Relaxed structures: P63/mmc InGaO3(0001) on I41/amd YPO4(100)

4 cells of InGaO3(0001) on 1 of YPO4(100), with [01-10] along [001]; the film is strained by +4.7% and +3.3% in the plane and −3.6% along its normal. The learned potential PET-MAD placed the film on the substrate, for up to three pairs of terminations. DFT then relaxed up to 6 Å on each side of the interface, with the rest of the substrate held and the rest of the film rigid, and the same atoms of each slab alone.

The interface (12 Ga, 12 In, 84 O, 12 P and 12 Y atoms), relaxed in r2SCAN+rVV10:
132
Lattice="6.0219 0 0 0 6.8611 0 0 0 53.76" pbc="T T F"
O 5.505 0 7.271
O 5.03 3.429 7.271
P 4.497 0 8.392
O 3.492 1.186 8.382
O 1.023 2.244 8.381
P 0.017 3.431 8.391
O 1.021 4.618 8.378
O 3.493 5.674 8.379
Y 1.41 0 8.512
Y 3.103 3.431 8.515
O 5.149 3.432 9.681
O 5.389 6.86 9.68
O 2.481 3.433 10.698
O 2.033 6.859 10.698
P 3.001 0 11.899
Y 6.004 0.001 11.895
O 3.956 1.206 11.9
O 0.559 2.226 11.9
P 1.514 3.431 11.9
Y 4.534 3.432 11.894
O 0.558 4.636 11.903
O 3.958 5.656 11.902
O 2.054 0 13.109
O 2.462 3.431 13.109
O 5.473 0 14.133
O 5.065 3.431 14.133
Y 1.505 0 15.336
P 4.516 0 15.336
O 3.56 1.204 15.336
O 0.956 2.227 15.336
P 0 3.431 15.336
Y 3.011 3.431 15.336
O 0.956 4.634 15.336
O 3.56 5.658 15.336
O 5.473 0 16.54
O 5.065 3.431 16.54
O 2.054 0 17.563
O 2.462 3.431 17.563
Y 0 0 18.767
P 3.011 0 18.767
O 3.967 1.204 18.767
O 0.549 2.227 18.767
P 1.505 3.431 18.767
Y 4.516 3.431 18.767
O 0.549 4.634 18.767
O 3.967 5.658 18.767
O 2.054 0 19.97
O 2.462 3.431 19.97
O 5.473 0 20.994
O 5.065 3.431 20.994
Y 1.527 0 22.215
P 4.533 0 22.213
O 3.571 1.205 22.215
O 0.961 2.223 22.189
P 0.005 3.43 22.191
Y 3.005 3.43 22.198
O 0.961 4.637 22.19
O 3.571 5.656 22.214
O 5.497 -0.001 23.419
O 5.063 3.43 23.391
O 2.396 3.428 24.417
O 2.158 6.859 24.466
Y 4.447 3.428 25.564
O 0.505 2.227 25.678
P 1.491 3.428 25.69
O 0.505 4.629 25.679
Y 0.109 6.859 25.656
P 3.048 6.859 25.739
O 4.038 1.201 25.754
O 4.038 5.655 25.753
O 2.466 3.428 26.843
O 2.09 6.858 26.907
O 5.026 3.427 27.857
O 5.266 6.858 27.921
Ga 4.842 1.702 28.492
Ga 4.843 5.152 28.492
O 4.296 1.702 30.204
O 4.296 5.152 30.204
O 1.15 3.427 30.358
O 1.167 6.858 30.38
In 2.151 1.712 31.218
In 2.15 5.141 31.218
In 5.267 3.427 31.404
In 5.273 6.858 31.407
O 3.254 3.427 32.232
O 3.261 6.857 32.239
O 0.178 1.716 32.319
O 0.178 5.138 32.319
Ga 0.208 1.711 34.193
O 2.21 1.712 34.193
Ga 3.219 3.427 34.193
O 5.221 3.427 34.193
Ga 0.208 5.142 34.193
O 2.21 5.142 34.193
Ga 3.219 6.857 34.193
O 5.221 6.857 34.193
O 0.217 1.71 36.108
O 3.228 3.425 36.108
O 0.217 5.141 36.108
O 3.228 6.856 36.108
In 2.225 1.71 37.092
In 5.236 3.425 37.092
In 2.225 5.141 37.092
In 5.236 6.856 37.092
O 4.233 1.708 38.075
O 1.222 3.424 38.075
O 4.233 5.139 38.075
O 1.222 6.854 38.075
O 2.239 1.709 39.992
Ga 4.24 1.709 39.992
Ga 1.229 3.425 39.992
O 5.249 3.424 39.992
O 2.239 5.139 39.992
Ga 4.24 5.14 39.992
Ga 1.229 6.855 39.992
O 5.249 6.855 39.992
O 4.193 1.708 41.94
O 1.256 3.425 41.876
O 4.193 5.139 41.94
O 1.256 6.856 41.876
In 2.181 1.71 42.818
In 2.181 5.141 42.818
In 5.298 3.425 42.931
In 5.298 6.856 42.931
O 0.245 1.71 43.826
O 0.245 5.141 43.826
O 3.174 3.426 43.966
O 3.174 6.857 43.966
Ga 2.901 3.425 45.762
Ga 2.901 6.856 45.762
O 2.844 1.709 46.41
O 2.844 5.14 46.41

The strained slab of P63/mmc InGaO3(0001) alone (12 Ga, 12 In and 36 O atoms), relaxed in r2SCAN+rVV10:
60
Lattice="6.0219 0 0 0 6.8611 0 0 0 32" pbc="T T F"
O 4.616 3.427 6.706
O 4.616 6.857 6.706
Ga 4.568 1.712 7.347
Ga 4.568 5.142 7.346
O 4.312 1.712 9.137
O 4.312 5.143 9.136
O 1.22 3.428 9.267
O 1.22 6.859 9.267
In 2.189 1.713 10.171
In 2.189 5.144 10.171
In 5.309 3.428 10.282
In 5.309 6.858 10.282
O 0.211 1.713 11.223
O 3.297 3.428 11.159
O 0.211 5.143 11.223
O 3.297 6.859 11.159
Ga 0.239 1.713 13.104
O 2.241 1.713 13.105
Ga 3.25 3.428 13.104
O 5.252 3.429 13.105
Ga 0.239 5.144 13.104
O 2.241 5.144 13.105
Ga 3.25 6.859 13.104
O 5.252 6.859 13.105
O 0.248 1.712 15.02
O 3.259 3.427 15.02
O 0.248 5.142 15.02
O 3.259 6.858 15.02
In 2.256 1.712 16.003
In 5.267 3.427 16.003
In 2.256 5.142 16.003
In 5.267 6.858 16.003
O 4.264 1.71 16.986
O 1.253 3.426 16.986
O 4.264 5.141 16.986
O 1.253 6.856 16.986
O 2.269 1.71 18.904
Ga 4.271 1.711 18.904
Ga 1.26 3.426 18.904
O 5.28 3.426 18.904
O 2.269 5.141 18.904
Ga 4.271 5.142 18.904
Ga 1.26 6.857 18.904
O 5.28 6.856 18.904
O 1.286 3.427 20.788
O 1.286 6.858 20.788
O 4.224 1.71 20.852
O 4.224 5.14 20.852
In 2.212 1.712 21.73
In 2.212 5.142 21.73
In 5.329 3.427 21.843
In 5.329 6.858 21.843
O 0.276 1.712 22.738
O 0.276 5.142 22.738
O 3.205 3.428 22.878
O 3.205 6.859 22.878
Ga 2.932 3.427 24.674
Ga 2.932 6.857 24.674
O 2.875 1.711 25.322
O 2.875 5.141 25.322
